Relaxed crystal structures

Li2CoCl4 (Cmmm), relaxed in r2SCAN+rVV10:
{"group": "Cmmm", "cell": {"a": 7.145, "b": 10.102, "c": 3.581}, "sites": [["Li", "4e", 0.25, 0.25, 0], ["Co", "2c", 0.5, 0, 0.5], ["Cl", "4g", 0.2679, 0, 0], ["Cl", "4j", 0, 0.259, 0.5]]}

CoCl2 (R-3m), relaxed in r2SCAN+rVV10:
{"group": "R-3m", "cell": {"a": 3.525, "c": 17.124}, "sites": [["Co", "3a", 0, 0, 0], ["Cl", "6c", 0, 0, 0.256]]}

Li2CoCl4 (Imma), relaxed in r2SCAN+rVV10:
{"group": "Imma", "cell": {"a": 7.182, "b": 7.324, "c": 10.152}, "sites": [["Co", "4a", 0, 0, 0], ["Li", "4d", 0.25, 0.25, 0.75], ["Li", "4e", 0, 0.25, 0.3621], ["Cl", "8h", 0, -0.0133, 0.2358], ["Cl", "8i", 0.2306, 0.25, -0.0001]]}

Li2CoBr2Cl2 (Cmmm), relaxed in r2SCAN+rVV10:
{"group": "Cmmm", "cell": {"a": 7.21, "b": 10.69, "c": 3.671}, "sites": [["Li", "4e", 0.25, 0.25, 0], ["Co", "2c", 0.5, 0, 0.5], ["Br", "4g", 0.2523, 0, 0], ["Cl", "4j", 0, 0.2686, 0.5]]}

Li2CoI2Cl2 (Cmmm), relaxed in r2SCAN+rVV10:
{"group": "Cmmm", "cell": {"a": 7.564, "b": 11.365, "c": 3.851}, "sites": [["Li", "4e", 0.25, 0.25, 0], ["Co", "2c", 0.5, 0, 0.5], ["I", "4g", 0.2455, 0, 0], ["Cl", "4j", 0, 0.2762, 0.5]]}

CoPdCl4 (P2/m), relaxed in r2SCAN+rVV10:
{"group": "P2/m", "cell": {"a": 7.073, "b": 3.405, "c": 6.217, "beta": 119.22}, "sites": [["Co", "1a", 0, 0, 0], ["Pd", "1e", 0.5, 0.5, 0], ["Cl", "2m", 0.7519, 0, 0.1946], ["Cl", "2n", 0.2119, 0.5, 0.2772]]}

Cu2CoCl6 (Pnnm), relaxed in r2SCAN+rVV10:
{"group": "Pnnm", "cell": {"a": 18.882, "b": 5.761, "c": 3.375}, "sites": [["Co", "2a", 0, 0, 0], ["Cu", "4g", 0.3401, 0.9665, 0], ["Cl", "4g", 0.116, 0.2349, 0], ["Cl", "4g", 0.4535, 0.2603, 0], ["Cl", "4g", 0.2126, 0.6698, 0]]}

Li2CoF4 (Cmmm), relaxed in r2SCAN+rVV10:
{"group": "Cmmm", "cell": {"a": 5.678, "b": 8.29, "c": 3.018}, "sites": [["Li", "4e", 0.25, 0.25, 0], ["Co", "2c", 0.5, 0, 0.5], ["F", "4g", 0.2649, 0, 0], ["F", "4j", 0, 0.2598, 0.5]]}

Li2MgF4 (Cmmm), no spin, relaxed in r2SCAN+rVV10:
{"group": "Cmmm", "cell": {"a": 5.652, "b": 8.332, "c": 2.945}, "sites": [["Li", "4e", 0.25, 0.25, 0], ["Mg", "2c", 0.5, 0, 0.5], ["F", "4g", 0.2724, 0, 0], ["F", "4j", 0, 0.2667, 0.5]]}

Li3CoBr2Cl3 (C2/m), relaxed in r2SCAN+rVV10:
{"group": "C2/m", "cell": {"a": 26.684, "b": 3.651, "c": 7.221, "beta": 97.7}, "sites": [["Li", "2a", 0, 0, 0], ["Li", "2c", 0, 0, 0.5], ["Li", "4i", 0.2036, 0, 0.084], ["Li", "4i", 0.2021, 0, 0.6144], ["Co", "4i", 0.6007, 0, 0.3008], ["Br", "4i", 0.1017, 0, 0.0559], ["Br", "4i", 0.1008, 0, 0.5467], ["Cl", "4i", 0.507, 0, 0.2529], ["Cl", "4i", 0.6973, 0, 0.3523], ["Cl", "4i", 0.7052, 0, 0.847]]}

Li2CoBr2Cl2 (Cmmm), relaxed in HSE06:
{"group": "Cmmm", "cell": {"a": 7.332, "b": 10.874, "c": 3.694}, "sites": [["Li", "4e", 0.25, 0.25, 0], ["Co", "2c", 0.5, 0, 0.5], ["Br", "4g", 0.2543, 0, 0], ["Cl", "4j", 0, 0.2716, 0.5]]}

Li2CoBr2Cl2 (Imma), relaxed in r2SCAN+rVV10:
{"group": "Imma", "cell": {"a": 7.409, "b": 7.603, "c": 10.437}, "sites": [["Co", "4a", 0, 0, 0], ["Li", "4d", 0.25, 0.25, 0.75], ["Li", "4e", 0, 0.25, 0.3326], ["Cl", "8h", 0, -0.0222, 0.2307], ["Br", "8i", 0.2389, 0.25, 0.0073]]}

Li2CoBr2Cl2 (Pm), relaxed in r2SCAN+rVV10:
{"group": "Pm", "cell": {"a": 6.407, "b": 3.675, "c": 6.402, "beta": 109.38}, "sites": [["Co", "1b", 0.52, 0.5, 0.507], ["Li", "1a", 0.5526, 0, 0.0154], ["Li", "1a", 1.0062, 0, 0.5104], ["Br", "1a", 0.2776, 0, 0.2655], ["Br", "1b", 0.2809, 0.5, 0.7574], ["Cl", "1a", 0.7478, 0, 0.7289], ["Cl", "1b", 0.762, 0.5, 0.2767]]}
